Relaxed structures: I-42m Cu2ZnSiTe4(110) on P4/nmm NdOBr(001)

2 cells of Cu2ZnSiTe4(110) on 6 of NdOBr(001), with [1-10] along [100]; the film is strained by +2.5% and −3.9% in the plane and −0.1% along its normal. The learned potential PET-MAD placed the film on the substrate, for up to three pairs of terminations. DFT then relaxed up to 6 Å on each side of the interface, with the rest of the substrate held and the rest of the film rigid, and the same atoms of each slab alone.

The interface (36 Br, 24 Cu, 36 Nd, 36 O, 12 Si, 48 Te and 12 Zn atoms), relaxed in r2SCAN+rVV10:
204
Lattice="8.0938 0 0 0 12.1407 0 0 0 64" pbc="T T F"
Br 2.022 0.003 7.738
Br 6.069 0.003 7.738
Br 2.022 4.049 7.738
Br 6.069 4.049 7.738
Br 2.022 8.096 7.738
Br 6.069 8.096 7.738
Nd 0.001 2.024 9.366
Nd 4.048 2.024 9.366
Nd 0.001 6.071 9.366
Nd 4.048 6.071 9.366
Nd 0.001 10.118 9.366
Nd 4.048 10.118 9.366
O 0.004 0.002 10.604
O 4.051 0.002 10.604
O 2.028 2.025 10.602
O 6.075 2.025 10.602
O 0.004 4.048 10.604
O 4.051 4.048 10.604
O 2.028 6.071 10.602
O 6.075 6.071 10.602
O 0.004 8.095 10.604
O 4.051 8.095 10.604
O 2.028 10.118 10.602
O 6.075 10.118 10.602
Nd 2.025 0.002 11.844
Nd 6.072 0.002 11.844
Nd 2.025 4.049 11.844
Nd 6.072 4.049 11.844
Nd 2.025 8.096 11.844
Nd 6.072 8.096 11.844
Br 0 2.023 13.378
Br 4.047 2.023 13.378
Br 0 6.07 13.378
Br 4.047 6.07 13.378
Br 0 10.117 13.378
Br 4.047 10.117 13.378
Br 2.023 0 15.49
Br 6.07 0 15.49
Br 2.023 4.047 15.49
Br 6.07 4.047 15.49
Br 2.023 8.094 15.49
Br 6.07 8.094 15.49
Nd 0 2.023 17.004
Nd 4.047 2.023 17.004
Nd 0 6.07 17.004
Nd 4.047 6.07 17.004
Nd 0 10.117 17.004
Nd 4.047 10.117 17.004
O 0 0 18.184
O 4.047 0 18.184
O 2.023 2.023 18.184
O 6.07 2.023 18.184
O 0 4.047 18.184
O 4.047 4.047 18.184
O 2.023 6.07 18.184
O 6.07 6.07 18.184
O 0 8.094 18.184
O 4.047 8.094 18.184
O 2.023 10.117 18.184
O 6.07 10.117 18.184
Nd 2.023 0 19.364
Nd 6.07 0 19.364
Nd 2.023 4.047 19.364
Nd 6.07 4.047 19.364
Nd 2.023 8.094 19.364
Nd 6.07 8.094 19.364
Br 0 2.023 20.879
Br 4.047 2.023 20.879
Br 0 6.07 20.879
Br 4.047 6.07 20.879
Br 0 10.117 20.879
Br 4.047 10.117 20.879
Br 2.023 0 22.991
Br 6.07 0 22.991
Br 2.023 4.047 22.991
Br 6.07 4.047 22.991
Br 2.023 8.094 22.991
Br 6.07 8.094 22.991
Nd 0.013 2.004 24.485
Nd 4.045 2.015 24.487
Nd 4.059 6.078 24.499
Nd 8.09 6.088 24.525
Nd 0.001 10.118 24.549
Nd 4.053 10.113 24.564
O 6.079 2.009 25.637
O 0.006 4.04 25.631
O 4.053 4.051 25.647
O 4.047 0 25.711
O 2.029 2.001 25.685
O 2.037 6.085 25.67
O 6.065 6.092 25.722
O 4.058 8.085 25.746
O 2.021 10.118 25.742
O 0.01 12.131 25.726
O 8.09 8.112 25.756
O 6.08 10.109 25.756
Nd 2.025 4.034 26.824
Nd 6.085 4.021 26.823
Nd 2.034 0.02 26.913
Nd 6.068 0.034 26.878
Nd 2.034 8.079 26.889
Nd 6.067 8.085 26.939
Br 4.169 2.119 28.389
Br 8.028 2.086 28.424
Br 0.096 5.965 28.369
Br 3.92 5.925 28.519
Br 4.031 10.12 28.51
Br 0.013 10.179 28.619
Cu 0.515 11.079 30.895
Te 6.404 7.08 31.032
Te 2.31 0.611 31.061
Cu 4.537 5.483 31.071
Te 0.025 3.934 32.644
Te 4.078 10.034 32.74
Te 3.825 3.908 32.84
Si 1.858 2.181 32.91
Te 7.87 10.038 33.014
Si 5.936 8.345 33.08
Zn 6.038 2.736 33.496
Zn 1.991 8.822 33.554
Cu 7.942 5.147 34.909
Cu 3.937 5.283 35.008
Cu 3.873 11.269 34.96
Te 1.951 0.802 35.055
Te 5.977 6.786 35.085
Cu 8.007 11.473 35.103
Te 5.91 0.754 35.157
Te 1.876 6.794 35.155
Zn 1.894 2.315 37.165
Si 5.937 2.314 37.169
Te 3.97 3.907 37.164
Te 7.911 3.899 37.164
Si 1.89 8.385 37.169
Zn 5.941 8.385 37.165
Te 3.864 9.969 37.164
Te 8.017 9.978 37.164
Te 5.917 0.789 39.207
Te 1.87 6.859 39.207
Te 1.87 0.791 39.334
Cu 3.896 5.331 39.269
Cu 7.941 5.332 39.263
Te 5.916 6.862 39.334
Cu 3.894 11.402 39.263
Cu 7.943 11.402 39.269
Si 1.89 2.314 41.374
Zn 5.941 2.315 41.37
Te 3.864 3.899 41.369
Te 8.017 3.907 41.369
Zn 1.894 8.385 41.37
Si 5.937 8.385 41.374
Te 3.97 9.978 41.369
Te 7.911 9.969 41.369
Te 1.87 0.789 43.412
Te 5.917 6.859 43.412
Te 5.916 0.791 43.539
Cu 3.894 5.332 43.468
Cu 7.943 5.331 43.473
Te 1.87 6.862 43.539
Cu 3.896 11.402 43.473
Cu 7.941 11.402 43.468
Zn 1.894 2.315 45.575
Si 5.937 2.314 45.579
Te 3.97 3.907 45.574
Te 7.911 3.899 45.574
Si 1.89 8.385 45.579
Zn 5.941 8.385 45.575
Te 3.864 9.969 45.574
Te 8.017 9.978 45.574
Te 5.917 0.789 47.617
Te 1.87 6.859 47.617
Te 1.87 0.791 47.744
Cu 3.896 5.331 47.678
Cu 7.941 5.332 47.673
Te 5.916 6.862 47.744
Cu 3.894 11.402 47.673
Cu 7.943 11.402 47.678
Si 1.89 2.314 49.784
Zn 5.941 2.315 49.78
Te 3.864 3.899 49.779
Te 8.017 3.907 49.778
Zn 1.894 8.385 49.78
Si 5.937 8.385 49.784
Te 3.97 9.978 49.778
Te 7.911 9.969 49.779
Te 1.874 0.728 51.768
Te 5.921 6.798 51.768
Cu 8.025 5.375 51.854
Cu 3.978 11.445 51.854
Te 5.979 0.838 51.958
Cu 3.846 5.19 52.019
Te 1.932 6.908 51.958
Cu 7.893 11.26 52.019
Zn 2.071 2.713 53.394
Zn 6.118 8.784 53.394
Te 7.903 3.851 53.893
Te 3.857 9.922 53.893
Si 5.87 2.278 54.092
Si 1.823 8.348 54.092
Te 4.044 4.032 54.292
Te 8.091 10.102 54.292
Cu 0.575 5.567 55.425
Cu 4.622 11.637 55.425
Te 6.22 1.097 56.216
Te 2.173 7.167 56.216

The strained slab of I-42m Cu2ZnSiTe4(110) alone (24 Cu, 12 Si, 48 Te and 12 Zn atoms), relaxed in r2SCAN+rVV10:
96
Lattice="8.0938 0 0 0 12.1407 0 0 0 40.32" pbc="T T F"
Te 2.193 1.071 7.416
Te 6.242 7.141 7.417
Cu 4.642 5.532 8.178
Cu 0.594 11.602 8.178
Te 0.022 3.98 9.376
Te 4.07 10.05 9.375
Si 1.862 2.233 9.555
Si 5.91 8.304 9.555
Te 3.871 3.845 9.719
Te 7.919 9.916 9.721
Zn 6.116 2.68 10.236
Zn 2.071 8.751 10.237
Cu 7.926 5.167 11.625
Cu 3.878 11.236 11.625
Te 1.955 0.786 11.679
Te 6.002 6.857 11.68
Cu 3.99 5.342 11.771
Cu 8.037 11.414 11.772
Te 5.94 0.694 11.866
Te 1.894 6.765 11.866
Zn 1.916 2.292 13.853
Si 5.959 2.291 13.858
Te 3.992 3.884 13.852
Te 7.933 3.876 13.852
Si 1.912 8.361 13.858
Zn 5.963 8.362 13.853
Te 3.886 9.946 13.852
Te 8.039 9.954 13.852
Te 5.939 0.766 15.896
Te 1.892 6.836 15.896
Te 1.892 0.768 16.023
Cu 3.918 5.308 15.957
Cu 7.963 5.309 15.951
Te 5.939 6.838 16.023
Cu 3.916 11.379 15.951
Cu 7.965 11.378 15.957
Si 1.912 2.291 18.063
Zn 5.963 2.292 18.058
Te 3.886 3.876 18.057
Te 8.039 3.884 18.057
Zn 1.916 8.362 18.058
Si 5.959 8.361 18.063
Te 7.933 9.946 18.057
Te 3.992 9.954 18.057
Te 1.892 0.766 20.101
Te 5.939 6.836 20.101
Te 5.939 0.768 20.228
Cu 3.916 5.309 20.156
Cu 7.965 5.308 20.162
Te 1.892 6.838 20.228
Cu 3.918 11.378 20.162
Cu 7.963 11.379 20.156
Zn 1.916 2.292 22.263
Si 5.959 2.291 22.268
Te 3.992 3.884 22.262
Te 7.933 3.876 22.262
Si 1.912 8.361 22.268
Zn 5.963 8.362 22.263
Te 3.886 9.946 22.262
Te 8.039 9.954 22.262
Te 5.939 0.766 24.305
Te 1.892 6.836 24.305
Te 1.892 0.768 24.433
Cu 3.918 5.308 24.367
Cu 7.963 5.309 24.361
Te 5.939 6.838 24.433
Cu 3.916 11.379 24.361
Cu 7.965 11.378 24.367
Si 1.912 2.291 26.473
Zn 5.963 2.292 26.468
Te 3.886 3.876 26.467
Te 8.039 3.884 26.467
Zn 1.916 8.362 26.468
Si 5.959 8.361 26.473
Te 7.933 9.946 26.467
Te 3.992 9.954 26.467
Te 1.896 0.704 28.457
Cu 8.047 5.351 28.543
Te 5.943 6.775 28.457
Cu 4 11.422 28.543
Te 6.001 0.814 28.646
Te 1.954 6.884 28.646
Cu 3.868 5.167 28.707
Cu 7.915 11.237 28.707
Zn 2.093 2.69 30.083
Zn 6.14 8.761 30.083
Te 7.925 3.828 30.581
Te 3.879 9.898 30.581
Si 5.892 2.255 30.781
Si 1.845 8.325 30.781
Te 4.066 4.008 30.981
Te 0.02 10.079 30.981
Cu 0.597 5.544 32.114
Cu 4.644 11.614 32.114
Te 6.242 1.073 32.904
Te 2.195 7.144 32.904
